Relaxed structures from a DFT study of S on N's site in Al7BN8 (Cm)

They can include metastable forms and reference structures, such as a clean host or a free molecule. Learned potentials proposed many of the starting structures, and made any amorphous part.

A periodic cell (Al42B6N47S, charge +1), relaxed in r2SCAN:
96
Lattice="9.7657 0 0.0055 4.8829 -9.1373 0.0027 -0.0177 0 -10.5579" pbc="T T T"
Al -0.014 0 -10.55
N 12.899 -6.089 -10.535
N 8.016 -3.05 -10.538
N 3.111 -0.001 -10.528
Al 4.985 0 -10.544
N 5.49 -7.608 -9.662
N 10.361 -7.59 -9.652
Al 12.221 -7.581 -9.685
Al 7.337 -1.558 -9.687
N 5.478 -1.546 -9.655
N 10.373 -1.528 -9.659
Al 7.382 -7.641 -9.641
Al 2.485 -4.605 -9.648
N 10.368 -4.605 -9.627
N 5.486 -4.533 -9.63
Al 7.368 -4.535 -9.646
Al 2.499 -1.498 -9.643
Al 4.795 -7.367 -7.986
Al 9.677 -1.772 -7.984
Al 9.902 -7.619 -7.86
Al 9.834 -4.606 -7.851
Al 4.951 -4.532 -7.854
Al 5.02 -1.517 -7.863
N 7.995 -7.747 -7.791
N 12.727 -7.46 -7.819
N 3.033 -4.686 -7.802
N 7.917 -4.453 -7.8
N 7.843 -1.681 -7.822
N 3.115 -1.392 -7.793
S 5.649 -9.135 -7.027
N 10.451 -9.136 -6.986
Al 7.387 -6.101 -6.981
N 10.587 -6.091 -6.991
B 12.192 -6.069 -6.982
N 5.54 -6.049 -6.999
B 7.308 -3.071 -6.984
N 10.422 -3.088 -6.996
Al 2.504 -3.038 -6.983
N 5.703 -3.045 -6.994
B 2.777 -0.002 -7
Al 7.402 -0.001 -6.977
N 12.747 -6.091 -5.397
N 7.864 -3.048 -5.4
N 3.06 -0.001 -5.406
Al 4.88 -6.09 -5.273
N 8.005 -6.097 -5.255
N 3.123 -3.042 -5.257
Al 9.762 -3.048 -5.27
Al 4.945 0 -5.255
Al 9.879 -6.087 -5.244
Al 4.996 -3.051 -5.246
N 7.947 -0.001 -5.213
Al -0.009 0 -4.998
Al 7.395 -7.588 -4.357
N 5.494 -4.595 -4.359
Al 7.373 -4.606 -4.364
Al 2.49 -4.533 -4.367
N 10.377 -4.543 -4.357
Al 2.511 -1.551 -4.361
N 5.503 -7.573 -4.314
N 10.372 -7.623 -4.339
Al 12.233 -7.618 -4.34
N 10.385 -1.564 -4.311
N 5.488 -1.514 -4.341
Al 7.349 -1.521 -4.343
Al 9.837 -7.602 -2.565
Al 9.842 -4.59 -2.583
Al 4.96 -4.547 -2.586
Al 4.952 -1.535 -2.567
N 12.81 -7.737 -2.51
Al 4.962 -7.603 -2.535
N 7.924 -7.494 -2.511
N 7.928 -4.7 -2.522
N 3.046 -4.441 -2.525
N 3.039 -1.647 -2.515
Al 9.846 -1.534 -2.533
N 7.928 -1.403 -2.513
N 5.72 -6.07 -1.741
B 7.345 -6.087 -1.72
N 10.432 -6.091 -1.711
Al 12.27 -6.082 -1.701
B 2.461 -3.054 -1.724
Al 7.386 -3.058 -1.704
N 10.602 -3.066 -1.738
N 5.548 -3.045 -1.712
N 0.659 0 -1.708
Al 2.499 -0.001 -1.698
N 5.71 0.001 -1.736
B 7.34 -0.001 -1.719
N 7.87 -6.088 -0.115
N 2.985 -3.052 -0.118
N 7.871 -0.002 -0.119
Al 5.029 -6.06 -0.01
Al 9.763 -6.092 -0.003
Al 9.912 -3.077 -0.006
Al 4.878 -3.047 -0.005

A periodic cell (Al42B6N47S, charge -1), relaxed in r2SCAN:
96
Lattice="9.7657 0 0.0055 4.8829 -9.1373 0.0027 -0.0177 0 -10.5579" pbc="T T T"
Al 5.003 -6.067 -10.544
Al 9.767 -6.105 -10.543
N 12.893 -6.132 -10.509
Al 9.886 -3.071 -10.54
Al 4.884 -3.033 -10.545
N 8.01 -3.005 -10.511
N 3.133 -0.001 -10.513
Al 5.02 0.001 -10.547
Al 9.68 0 -10.471
N 5.517 -7.593 -9.656
N 10.4 -1.544 -9.652
Al 12.288 -7.719 -9.602
Al 7.394 -7.641 -9.62
N 10.389 -7.598 -9.644
Al 2.487 -4.624 -9.632
N 10.367 -4.607 -9.62
N 5.485 -4.531 -9.622
Al 7.371 -4.515 -9.628
Al 2.512 -1.499 -9.623
N 5.505 -1.539 -9.648
Al 7.404 -1.418 -9.605
Al 4.713 -7.451 -7.992
Al 9.594 -1.688 -7.989
N 8.028 -7.756 -7.772
Al 9.951 -7.603 -7.846
N 3.015 -4.611 -7.792
Al 4.925 -4.564 -7.844
Al 9.808 -4.574 -7.841
N 7.9 -4.529 -7.788
Al 5.07 -1.534 -7.849
N 3.147 -1.385 -7.775
N 12.667 -7.242 -7.708
N 7.781 -1.897 -7.712
Al 7.487 -0.001 -7.178
N 5.51 -6.097 -7.003
Al 7.365 -6.142 -6.973
N 10.55 -6.035 -6.964
B 12.177 -5.99 -6.955
N 5.669 -3.102 -6.966
B 7.293 -3.15 -6.956
Al 2.481 -2.997 -6.977
N 10.393 -3.041 -7
S 0.833 0 -7.019
B 2.81 -0.001 -6.987
N 5.61 0.001 -7.002
N 12.739 -6.036 -5.357
N 7.855 -3.102 -5.36
N 3.096 0 -5.382
Al 4.868 -6.095 -5.27
Al 9.75 -3.043 -5.268
Al 4.985 0 -5.277
N 7.946 0.001 -5.29
N 7.981 -6.105 -5.232
Al 9.855 -6.072 -5.237
Al 4.972 -3.066 -5.239
N 3.098 -3.034 -5.236
Al 9.744 0 -5.007
N 10.37 -7.612 -4.352
Al 12.234 -7.609 -4.402
Al 2.508 -1.537 -4.35
N 5.487 -1.525 -4.354
Al 7.352 -1.528 -4.405
N 5.501 -7.583 -4.304
Al 7.391 -7.601 -4.346
N 5.478 -4.603 -4.336
Al 7.358 -4.617 -4.33
Al 2.475 -4.522 -4.332
N 10.361 -4.535 -4.334
N 10.383 -1.555 -4.301
N 12.803 -7.721 -2.582
Al 9.831 -7.602 -2.577
Al 4.949 -4.554 -2.563
Al 9.831 -4.585 -2.561
Al 4.948 -1.535 -2.579
N 7.922 -1.421 -2.586
Al 4.95 -7.614 -2.524
N 7.917 -7.496 -2.501
N 7.917 -4.701 -2.489
N 3.034 -4.437 -2.492
N 3.034 -1.644 -2.506
Al 9.834 -1.523 -2.522
N 10.563 -9.136 -1.776
B 7.338 -0.001 -1.797
N 5.712 -6.074 -1.724
B 7.346 -6.083 -1.695
N 10.429 -6.096 -1.709
Al 12.271 -6.114 -1.683
B 2.462 -3.058 -1.697
N 10.594 -3.063 -1.722
N 5.545 -3.041 -1.711
Al 7.386 -3.025 -1.685
N 0.647 0 -1.67
Al 2.489 -0.002 -1.668
N 7.832 0 -0.337
N 7.883 -6.082 -0.107
N 3 -3.057 -0.11

A periodic cell (Al42B6N47S, atomic moments summing to 0.4 μB), relaxed in r2SCAN:
96
Lattice="9.7657 0 0.0055 4.8829 -9.1373 0.0027 -0.0177 0 -10.5579" pbc="T T T"
Al 9.887 -9.136 -10.545
N 12.896 -6.109 -10.525
N 8.011 -3.03 -10.527
N 3.123 0.001 -10.523
Al 9.716 0 -10.507
N 5.504 -7.599 -9.663
N 10.381 -7.594 -9.65
N 5.495 -1.542 -9.654
N 10.386 -1.539 -9.659
Al 7.39 -7.639 -9.632
Al 12.26 -7.644 -9.647
Al 2.487 -4.612 -9.643
N 10.369 -4.606 -9.628
N 5.486 -4.532 -9.63
Al 7.371 -4.529 -9.638
Al 2.505 -1.497 -9.636
Al 7.374 -1.494 -9.649
Al 4.756 -7.411 -7.991
Al 9.636 -1.727 -7.988
Al 9.929 -7.609 -7.856
Al 9.82 -4.59 -7.85
Al 4.938 -4.549 -7.852
Al 5.049 -1.525 -7.858
N 8.015 -7.756 -7.784
N 12.694 -7.323 -7.759
N 3.024 -4.64 -7.8
N 7.909 -4.498 -7.796
N 7.808 -1.815 -7.763
N 3.135 -1.388 -7.788
Al 7.46 0 -7.091
N 10.484 -9.135 -7
N 5.525 -6.075 -7.005
Al 7.377 -6.126 -6.982
N 10.567 -6.06 -6.981
B 12.184 -6.023 -6.971
N 5.684 -3.076 -6.983
B 7.3 -3.114 -6.972
N 10.407 -3.063 -7.003
Al 2.492 -3.014 -6.98
S 0.803 -0.001 -7.027
B 2.8 -0.004 -6.995
N 12.743 -6.06 -5.378
N 7.86 -3.077 -5.382
N 3.084 -0.002 -5.399
Al 4.875 -6.092 -5.275
Al 9.757 -3.046 -5.272
Al 4.972 0.001 -5.272
N 7.948 -0.001 -5.264
N 7.993 -6.102 -5.247
Al 9.867 -6.08 -5.245
Al 4.986 -3.057 -5.246
N 3.112 -3.036 -5.248
Al 9.752 -0.001 -5.005
Al 7.395 -7.597 -4.356
Al 12.235 -7.615 -4.378
N 5.487 -4.598 -4.35
Al 7.366 -4.612 -4.351
Al 2.483 -4.526 -4.353
Al 2.513 -1.542 -4.356
N 5.491 -1.518 -4.351
Al 7.353 -1.524 -4.379
N 5.503 -7.579 -4.312
N 10.373 -7.617 -4.348
N 10.369 -4.54 -4.348
N 10.386 -1.559 -4.31
N 12.807 -7.729 -2.552
Al 9.834 -7.602 -2.574
Al 4.954 -4.55 -2.578
Al 9.836 -4.587 -2.576
Al 4.952 -1.534 -2.577
N 7.927 -1.412 -2.555
Al 4.957 -7.61 -2.532
N 7.92 -7.495 -2.51
N 7.922 -4.701 -2.508
N 3.04 -4.438 -2.51
N 3.038 -1.646 -2.511
Al 9.842 -1.529 -2.531
N 10.578 -9.136 -1.758
B 7.339 -0.001 -1.763
N 5.716 -6.072 -1.737
B 7.346 -6.085 -1.712
N 10.431 -6.093 -1.713
Al 12.271 -6.099 -1.696
B 2.464 -3.057 -1.712
N 10.599 -3.066 -1.732
N 5.547 -3.043 -1.715
Al 7.387 -3.041 -1.699
N 0.653 -0.001 -1.688
Al 2.495 -0.001 -1.686
N 7.85 -0.002 -0.243
N 7.877 -6.085 -0.116
N 2.994 -3.053 -0.116
Al 5.026 -6.063 -0.002
Al 9.774 -6.099 0.003
Al 9.907 -3.076 0.002
Al 4.891 -3.039 0.001

A periodic cell (Al105B15N119S, charge +1), relaxed in r2SCAN:
240
Lattice="9.7746 -9.1373 5.2844 -9.7746 -9.1373 -5.2844 4.8652 -9.1373 -10.5552" pbc="T T T"
Al -4.985 -16.494 -13.275
Al 0.065 -22.858 -13.133
N -1.772 -19.666 -13.073
N -1.771 -16.884 -13.073
Al 0.066 -13.693 -13.132
N 0.828 -21.333 -12.285
B -2.099 -18.275 -12.281
N 0.683 -18.275 -12.268
N -4.231 -15.185 -12.278
Al -2.379 -15.231 -12.262
N 0.828 -15.218 -12.285
N 2.98 -21.326 -10.673
N -1.825 -18.275 -10.685
N 2.981 -15.225 -10.674
N -1.921 -12.188 -10.68
Al -4.9 -15.226 -10.555
Al -0.027 -12.192 -10.558
Al 4.863 -9.138 -10.553
N 3.127 -24.367 -10.535
Al 0.126 -21.32 -10.532
Al 0.063 -18.275 -10.536
N 3.136 -18.275 -10.523
N -1.757 -15.234 -10.535
Al 0.126 -15.23 -10.532
N 3.127 -12.184 -10.535
N 5.494 -25.888 -9.663
Al 2.438 -10.697 -9.677
N 5.494 -10.662 -9.663
Al 2.485 -22.875 -9.643
N 5.491 -22.814 -9.633
N 0.627 -19.783 -9.625
Al 2.505 -19.772 -9.636
N 5.492 -19.823 -9.629
N 0.627 -16.768 -9.624
Al 2.505 -16.778 -9.636
N -4.271 -16.709 -9.597
Al -2.377 -16.724 -9.642
N 5.492 -16.727 -9.63
N -4.279 -13.733 -9.638
Al -2.399 -13.742 -9.644
N 0.604 -13.681 -9.635
Al 2.485 -13.676 -9.644
N 5.491 -13.736 -9.634
N 0.575 -10.687 -9.644
Al 4.789 -10.919 -7.991
Al 4.958 -22.802 -7.854
Al 0.077 -19.809 -7.85
Al 4.954 -19.777 -7.851
Al 4.954 -16.773 -7.851
Al 0.077 -16.742 -7.85
Al -4.812 -13.692 -7.858
Al 0.06 -13.728 -7.858
Al 4.958 -13.748 -7.854
Al -4.813 -10.671 -7.857
Al 0.06 -10.653 -7.857
N 3.034 -22.963 -7.797
N 7.922 -22.722 -7.795
N 7.921 -19.924 -7.793
Al 9.836 -19.809 -7.848
N 3.041 -19.671 -7.792
N 3.041 -16.88 -7.793
Al 9.836 -16.742 -7.848
N -1.843 -16.632 -7.8
N 7.921 -16.627 -7.793
N -1.853 -13.836 -7.801
N 7.921 -13.828 -7.795
N 3.034 -13.588 -7.797
N -6.73 -10.785 -7.8
N 2.954 -10.815 -7.819
N -1.853 -10.535 -7.8
N 2.955 -7.461 -7.819
N 0.657 -21.32 -6.988
Al 2.495 -21.314 -6.977
N 5.708 -21.301 -7.004
B 7.335 -21.316 -6.99
N 10.423 -21.32 -6.984
N 0.824 -18.275 -7.01
B 2.455 -18.275 -6.99
N 5.542 -18.275 -6.986
Al 7.38 -18.275 -6.978
N 10.585 -18.275 -7.006
N -4.057 -15.218 -7
B -2.428 -15.226 -6.993
N 0.657 -15.23 -6.988
Al 2.496 -15.237 -6.978
N 5.707 -15.249 -7.004
B 7.335 -15.235 -6.99
N 10.423 -15.231 -6.984
B -7.309 -12.183 -7.007
N -4.226 -12.183 -6.996
Al -2.387 -12.184 -6.985
N 0.799 -12.197 -7.01
B 2.413 -12.206 -6.991
N 5.544 -12.227 -6.993
Al 7.396 -12.182 -6.978
N -4.066 -9.137 -7.016
B -2.436 -9.138 -6.999
N 0.652 -9.138 -6.997
Al 2.49 -9.138 -6.98
S 5.655 -9.137 -7.027
N 2.98 -18.275 -5.394
N 12.736 -18.275 -5.386
N -1.901 -15.231 -5.397
N 7.853 -15.225 -5.395
N -6.782 -12.185 -5.4
N 2.972 -12.179 -5.401
N -1.899 -9.138 -5.405
N 2.973 -6.097 -5.401
N 3.136 -21.32 -5.253
Al 0.132 -18.275 -5.254
Al 4.879 -18.275 -5.271
N 8.002 -18.275 -5.251
Al 9.87 -18.275 -5.257
Al -0.003 -15.232 -5.273
N 3.136 -15.229 -5.254
Al 9.748 -15.222 -5.274
Al -4.88 -12.184 -5.28
N -1.754 -12.19 -5.259
Al 0.115 -12.194 -5.255
Al 4.874 -12.188 -5.271
N 8.017 -12.179 -5.251
N -6.63 -9.138 -5.253
Al -4.745 -9.138 -5.257
Al -0.006 -9.138 -5.279
Al 0.115 -6.081 -5.256
Al 5.012 -21.316 -5.247
Al 5.011 -15.233 -5.247
N 3.058 -9.138 -5.22
Al 4.866 -9.138 -4.988
N 0.618 -19.822 -4.355
Al 2.499 -19.829 -4.362
N 5.496 -19.771 -4.35
Al 7.375 -19.768 -4.359
Al -2.386 -16.785 -4.365
N 5.496 -16.779 -4.35
Al 7.376 -16.783 -4.358
N 0.617 -16.729 -4.354
Al 2.499 -16.72 -4.362
N 10.35 -16.726 -4.36
Al 12.213 -16.717 -4.393
N -4.266 -13.678 -4.353
Al -2.386 -13.677 -4.364
N 0.618 -13.733 -4.358
Al 2.497 -13.742 -4.363
N 5.495 -13.68 -4.353
Al 7.376 -13.671 -4.361
N 10.379 -13.732 -4.35
N -4.249 -10.688 -4.37
Al -2.371 -10.693 -4.374
Al 7.398 -10.689 -4.357
Al -7.252 -10.633 -4.369
N 0.587 -10.643 -4.353
Al -7.252 -7.643 -4.369
N -4.249 -7.588 -4.37
Al -2.371 -7.583 -4.375
N 0.587 -7.632 -4.354
N 0.619 -4.542 -4.359
Al 2.498 -4.533 -4.363
N 5.504 -10.704 -4.313
Al 2.452 -10.65 -4.346
Al 2.452 -7.625 -4.347
Al 0.079 -16.766 -2.579
Al 9.835 -16.761 -2.572
Al 4.961 -16.741 -2.573
Al 0.081 -13.691 -2.585
Al 4.962 -13.72 -2.573
Al 9.834 -13.685 -2.574
Al -4.727 -10.662 -2.585
Al 0.072 -10.675 -2.571
Al -4.727 -7.614 -2.585
Al 0.073 -7.601 -2.572
Al 0.081 -4.585 -2.586
N -1.84 -16.878 -2.519
N 7.922 -16.878 -2.515
N 3.044 -16.627 -2.516
N 3.047 -13.83 -2.519
N -1.833 -13.582 -2.521
N 7.921 -13.577 -2.517
N -1.838 -10.79 -2.52
N 7.932 -10.781 -2.515
Al 4.964 -10.669 -2.532
N 3.045 -10.538 -2.516
N 3.045 -7.737 -2.516
Al 4.964 -7.605 -2.531
N -1.838 -7.485 -2.521
N -1.832 -4.694 -2.521
N 3.047 -4.445 -2.519
N 0.836 -15.224 -1.751
N 0.836 -3.051 -1.752
N 0.666 -18.275 -1.709
Al 2.508 -18.275 -1.698
Al -2.377 -15.227 -1.709
B 2.465 -15.229 -1.722
N 5.549 -15.229 -1.712
Al 7.388 -15.228 -1.701
N 10.574 -15.216 -1.727
B 12.188 -15.207 -1.707
B -2.412 -12.192 -1.713
N 0.67 -12.184 -1.714
Al 2.508 -12.188 -1.695
N 5.717 -12.194 -1.716
B 7.346 -12.186 -1.709
Al -2.348 -9.137 -1.698
N 0.828 -9.138 -1.735
B 2.457 -9.138 -1.713
N 5.548 -9.137 -1.701
Al 7.392 -9.138 -1.692
B -2.412 -6.084 -1.714
N 0.67 -6.091 -1.715
Al 2.509 -6.088 -1.695
Al -2.377 -3.049 -1.709
N 2.993 -15.228 -0.116
N 7.873 -12.182 -0.113
N 2.987 -9.138 -0.117
Al 0.142 -15.205 -0.014
Al 4.895 -15.228 0.004
N 8.02 -15.222 0.025
Al 0.011 -12.179 0.001
N 3.148 -12.183 0.029
Al 5.024 -12.187 0.038
Al 9.771 -12.181 0.012
Al 0.148 -9.138 0.026
Al 4.888 -9.137 0.017
N 8.029 -9.138 0.032
Al 0.011 -6.096 0
N 3.148 -6.093 0.029
Al 5.024 -6.089 0.038
Al 0.142 -3.071 -0.014
Al 2.51 -13.673 0.916
N 5.509 -13.734 0.931
Al 7.388 -13.735 0.92
Al 2.507 -10.693 0.918
N 5.507 -10.635 0.93
Al 7.389 -10.628 0.92
Al 2.507 -7.582 0.918
N 5.507 -7.64 0.93
Al 2.51 -4.603 0.916
Al 9.853 -10.647 2.705
N 7.935 -10.535 2.765
B 7.349 -9.138 3.561

A periodic cell (Al105B15N119S, charge -1), relaxed in r2SCAN:
240
Lattice="9.7746 -9.1373 5.2844 -9.7746 -9.1373 -5.2844 4.8652 -9.1373 -10.5552" pbc="T T T"
Al -5.061 -16.563 -13.288
Al 0.065 -22.861 -13.136
N -1.749 -19.669 -13.076
N -1.749 -16.881 -13.076
Al 0.065 -13.69 -13.136
N 0.836 -21.336 -12.292
B -2.094 -18.275 -12.278
N 0.693 -18.276 -12.272
N -4.248 -15.208 -12.302
Al -2.398 -15.239 -12.279
N 0.836 -15.214 -12.292
N 2.984 -21.337 -10.683
N -1.799 -18.275 -10.674
N 2.984 -15.213 -10.683
N -1.901 -12.186 -10.687
Al -4.914 -15.221 -10.576
N -1.754 -15.235 -10.553
Al 0.006 -12.171 -10.556
N 3.122 -24.416 -10.514
Al 0.131 -21.325 -10.541
Al 0.08 -18.275 -10.535
N 3.14 -18.275 -10.532
Al 0.132 -15.225 -10.541
N 3.122 -12.134 -10.515
Al 4.786 -9.138 -10.492
N 5.513 -25.874 -9.665
Al -2.38 -16.724 -9.658
N -4.272 -13.731 -9.651
Al -2.392 -13.74 -9.662
N 5.513 -10.677 -9.666
Al 2.491 -22.904 -9.638
N 5.494 -22.815 -9.642
N 0.64 -19.788 -9.632
Al 2.517 -19.78 -9.642
N 5.491 -19.825 -9.639
N 0.64 -16.762 -9.632
Al 2.517 -16.77 -9.642
N -4.273 -16.709 -9.617
N 5.491 -16.726 -9.639
N 0.605 -13.681 -9.639
N 5.493 -13.736 -9.642
Al 2.491 -13.646 -9.637
N 0.603 -10.678 -9.647
Al 2.504 -10.551 -9.598
Al 4.714 -10.85 -8.004
Al 4.949 -22.812 -7.86
Al 0.075 -19.802 -7.861
Al 4.965 -19.78 -7.854
Al 4.965 -16.77 -7.854
Al 0.075 -16.748 -7.861
Al -4.807 -13.685 -7.87
Al 0.056 -13.746 -7.862
Al 4.949 -13.738 -7.859
Al -4.801 -10.666 -7.86
Al 0.111 -10.66 -7.858
N 3.034 -22.876 -7.8
N 7.923 -22.727 -7.804
N 7.918 -19.928 -7.808
N 3.05 -19.652 -7.797
N 3.05 -16.897 -7.797
N -1.845 -16.632 -7.819
N 7.918 -16.621 -7.808
N -1.857 -13.846 -7.816
N 7.922 -13.823 -7.804
N 3.035 -13.673 -7.8
N -6.722 -10.775 -7.795
N -1.827 -10.538 -7.801
N 2.904 -11.037 -7.711
N 2.903 -7.237 -7.712
Al 2.581 -9.137 -7.191
N 10.556 -18.275 -7.065
N 0.655 -21.3 -6.99
Al 2.496 -21.278 -6.973
N 5.715 -21.306 -7.008
B 7.34 -21.317 -6.993
N 10.424 -21.316 -6.996
N 0.83 -18.275 -7.022
B 2.47 -18.275 -7.006
N 5.555 -18.275 -6.991
Al 7.396 -18.275 -6.983
Al 2.496 -15.271 -6.973
N -4.065 -15.217 -7.016
B -2.431 -15.219 -7.009
N 0.655 -15.25 -6.99
N 5.715 -15.244 -7.008
B 7.34 -15.233 -6.993
N 10.425 -15.234 -6.996
B 2.403 -12.273 -6.978
B -7.303 -12.174 -6.999
N -4.213 -12.181 -7.003
Al -2.369 -12.185 -6.992
N 0.767 -12.247 -6.995
N 5.526 -12.204 -7.018
Al 7.376 -12.173 -6.994
N -4.047 -9.137 -7.018
B -2.408 -9.138 -7.008
N 0.698 -9.137 -7.019
S 5.719 -9.138 -7.038
N 12.694 -18.275 -5.616
N 2.996 -18.275 -5.398
N -1.904 -15.228 -5.421
N 7.873 -15.226 -5.403
N -6.763 -12.18 -5.399
N 2.963 -12.233 -5.352
N -1.874 -9.138 -5.415
N 2.962 -6.043 -5.352
Al 5.018 -21.311 -5.251
Al 0.133 -18.275 -5.264
Al 4.897 -18.275 -5.272
N 8.027 -18.275 -5.262
Al 9.914 -18.275 -5.275
Al -0.003 -15.245 -5.276
Al 5.018 -15.238 -5.251
Al 9.78 -15.241 -5.272
Al -4.866 -12.181 -5.285
N -1.756 -12.199 -5.256
Al 0.112 -12.209 -5.254
Al 4.861 -12.192 -5.292
N 8.02 -12.177 -5.268
Al -4.736 -9.138 -5.262
Al 0.032 -9.138 -5.315
N 3.06 -9.138 -5.299
Al 0.112 -6.066 -5.254
N 3.14 -21.3 -5.246
N 3.14 -15.25 -5.246
N -6.615 -9.138 -5.245
Al 4.861 -9.138 -5.029
N 0.624 -19.812 -4.357
Al 2.503 -19.815 -4.355
N 5.518 -19.77 -4.351
Al 7.406 -19.764 -4.362
Al -2.391 -16.78 -4.401
N 5.517 -16.779 -4.351
Al 7.405 -16.785 -4.362
N 0.624 -16.738 -4.356
Al 2.503 -16.735 -4.355
N 10.377 -16.734 -4.363
N 0.608 -13.751 -4.352
N -4.265 -13.681 -4.358
Al -2.385 -13.684 -4.362
N 5.503 -13.681 -4.366
Al 7.382 -13.673 -4.378
N 10.379 -13.731 -4.355
N -4.231 -10.685 -4.374
Al -2.353 -10.69 -4.384
Al 7.395 -10.688 -4.373
Al -7.258 -10.631 -4.365
N 0.594 -10.648 -4.37
Al 2.462 -10.648 -4.401
Al -7.258 -7.645 -4.365
N -4.231 -7.591 -4.373
Al -2.354 -7.586 -4.384
N 0.594 -7.628 -4.37
Al 2.462 -7.627 -4.401
N 0.607 -4.525 -4.352
Al 12.278 -16.862 -4.314
Al 2.491 -13.768 -4.346
N 5.501 -10.704 -4.332
Al 2.491 -4.507 -4.346
N -1.842 -16.856 -2.592
Al 0.072 -16.776 -2.576
Al 9.886 -16.752 -2.574
Al 4.973 -16.746 -2.575
Al 0.079 -13.707 -2.58
Al 4.968 -13.727 -2.586
Al 9.829 -13.666 -2.579
Al -4.716 -10.666 -2.591
Al 0.085 -10.677 -2.59
Al 4.957 -10.67 -2.554
Al -4.716 -7.611 -2.591
Al 0.085 -7.599 -2.589
Al 4.957 -7.605 -2.555
Al 0.078 -4.569 -2.58
N 7.948 -16.874 -2.516
N 3.053 -16.637 -2.51
N 3.052 -13.848 -2.512
N -1.834 -13.595 -2.514
N 7.917 -13.567 -2.531
N -1.826 -10.79 -2.528
N 7.93 -10.781 -2.535
N 3.039 -10.536 -2.54
N 3.038 -7.74 -2.54
N -1.826 -7.486 -2.528
N -1.834 -4.681 -2.514
N 3.051 -4.427 -2.512
N 0.652 -18.275 -1.681
Al 2.491 -18.275 -1.68
Al -2.373 -15.26 -1.694
N 0.84 -15.232 -1.746
B 2.471 -15.238 -1.715
N 5.562 -15.231 -1.718
Al 7.405 -15.228 -1.707
N 10.541 -15.165 -1.711
B 12.177 -15.139 -1.694
B -2.406 -12.207 -1.715
N 0.671 -12.188 -1.725
Al 2.51 -12.192 -1.715
N 5.71 -12.195 -1.731
B 7.343 -12.194 -1.725
Al -2.337 -9.138 -1.709
N 0.831 -9.138 -1.748
B 2.46 -9.138 -1.734
N 5.543 -9.137 -1.723
Al 7.388 -9.137 -1.72
B -2.406 -6.069 -1.715
N 0.671 -6.088 -1.725
Al 2.509 -6.083 -1.715
Al -2.373 -3.016 -1.694
N 0.839 -3.044 -1.747
N 3.011 -15.234 -0.114
N 7.871 -12.185 -0.137
N 2.983 -9.138 -0.129
Al 0.132 -15.219 -0.007
Al 4.908 -15.232 0
N 8.018 -15.214 0.028
Al 0.012 -12.187 -0.007
N 3.142 -12.188 0.014
Al 5.017 -12.193 0.022
Al 9.771 -12.168 0.008
Al 0.152 -9.138 0.015
Al 4.883 -9.138 -0.003
N 8.028 -9.138 -0.001
Al 0.012 -6.089 -0.007
N 3.141 -6.088 0.014
Al 5.017 -6.083 0.022
Al 0.132 -3.058 -0.007
Al 2.51 -13.682 0.908
N 5.51 -13.732 0.926
Al 7.389 -13.728 0.922
Al 2.508 -10.697 0.907
N 5.501 -10.64 0.901
Al 7.384 -10.633 0.884
Al 2.508 -7.579 0.907
N 5.501 -7.636 0.901
Al 2.51 -4.594 0.908
Al 4.967 -10.675 2.684
N 7.933 -10.557 2.692
Al 9.847 -10.636 2.708
Al 4.967 -7.601 2.684
B 7.345 -9.138 3.483

A periodic cell (Al42B6N47S, charge +1), relaxed in HSE06:
96
Lattice="9.7657 0 0.0055 4.8829 -9.1373 0.0027 -0.0177 0 -10.5579" pbc="T T T"
Al -0.017 0 -10.552
N 12.9 -6.086 -10.534
N 8.017 -3.052 -10.537
N 3.111 0 -10.53
Al 4.988 -0.001 -10.544
N 5.489 -7.609 -9.664
N 10.359 -7.589 -9.652
Al 12.219 -7.579 -9.686
Al 7.337 -1.56 -9.689
N 5.476 -1.549 -9.655
N 10.372 -1.529 -9.662
Al 7.382 -7.643 -9.639
Al 2.486 -4.602 -9.646
N 10.368 -4.606 -9.627
N 5.486 -4.532 -9.629
Al 7.37 -4.536 -9.643
Al 2.5 -1.496 -9.642
Al 4.788 -7.353 -7.993
Al 9.671 -1.784 -7.991
Al 9.908 -7.62 -7.859
Al 4.952 -4.532 -7.852
Al 5.026 -1.518 -7.862
N 8.002 -7.754 -7.787
N 12.721 -7.45 -7.817
N 3.033 -4.689 -7.798
Al 9.835 -4.606 -7.85
N 7.916 -4.45 -7.795
N 7.838 -1.688 -7.82
N 3.121 -1.384 -7.79
Al 7.388 -6.103 -6.981
N 10.591 -6.091 -6.99
B 12.191 -6.067 -6.983
N 5.541 -6.048 -6.997
B 7.308 -3.071 -6.985
N 10.424 -3.089 -6.995
Al 2.505 -3.036 -6.984
N 5.708 -3.047 -6.993
S 0.776 -0.001 -7.033
B 2.785 -0.001 -7.002
N 5.575 0 -6.987
Al 7.409 0 -6.979
N 12.741 -6.091 -5.403
N 7.859 -3.047 -5.406
N 3.062 -0.001 -5.413
Al 4.875 -6.09 -5.274
N 8.004 -6.096 -5.255
N 3.121 -3.043 -5.258
Al 9.758 -3.048 -5.272
Al 4.946 0 -5.255
Al 9.88 -6.089 -5.244
Al 4.997 -3.049 -5.247
N 7.943 -0.001 -5.212
Al 9.752 -0.001 -4.983
Al 7.395 -7.588 -4.36
N 5.491 -4.594 -4.36
Al 7.371 -4.605 -4.364
Al 2.489 -4.533 -4.366
N 10.374 -4.543 -4.357
Al 2.512 -1.551 -4.363
N 5.501 -7.571 -4.314
N 10.369 -7.623 -4.336
Al 12.231 -7.619 -4.337
N 10.383 -1.567 -4.311
N 5.487 -1.515 -4.339
Al 7.348 -1.52 -4.34
Al 9.837 -7.603 -2.561
Al 9.841 -4.591 -2.583
Al 4.958 -4.548 -2.586
Al 4.954 -1.536 -2.564
N 12.81 -7.742 -2.505
Al 4.964 -7.603 -2.534
N 7.921 -7.487 -2.511
N 7.924 -4.705 -2.519
N 3.042 -4.434 -2.521
N 3.038 -1.652 -2.514
Al 9.847 -1.535 -2.531
N 7.927 -1.397 -2.508
N 5.724 -6.07 -1.741
B 7.345 -6.086 -1.722
N 10.432 -6.091 -1.71
Al 12.27 -6.082 -1.699
B 2.463 -3.052 -1.725
Al 7.387 -3.057 -1.702
N 10.607 -3.068 -1.738
N 5.55 -3.047 -1.713
N 0.661 0 -1.708
Al 2.501 -0.001 -1.699
N 5.716 0 -1.735
B 7.341 0 -1.719
N 7.864 -6.09 -0.121
N 2.982 -3.049 -0.124
N 7.868 -0.001 -0.125
Al 5.032 -6.059 -0.009
Al 9.759 -6.09 -0.004
Al 9.915 -3.08 -0.007
Al 4.876 -3.048 -0.007
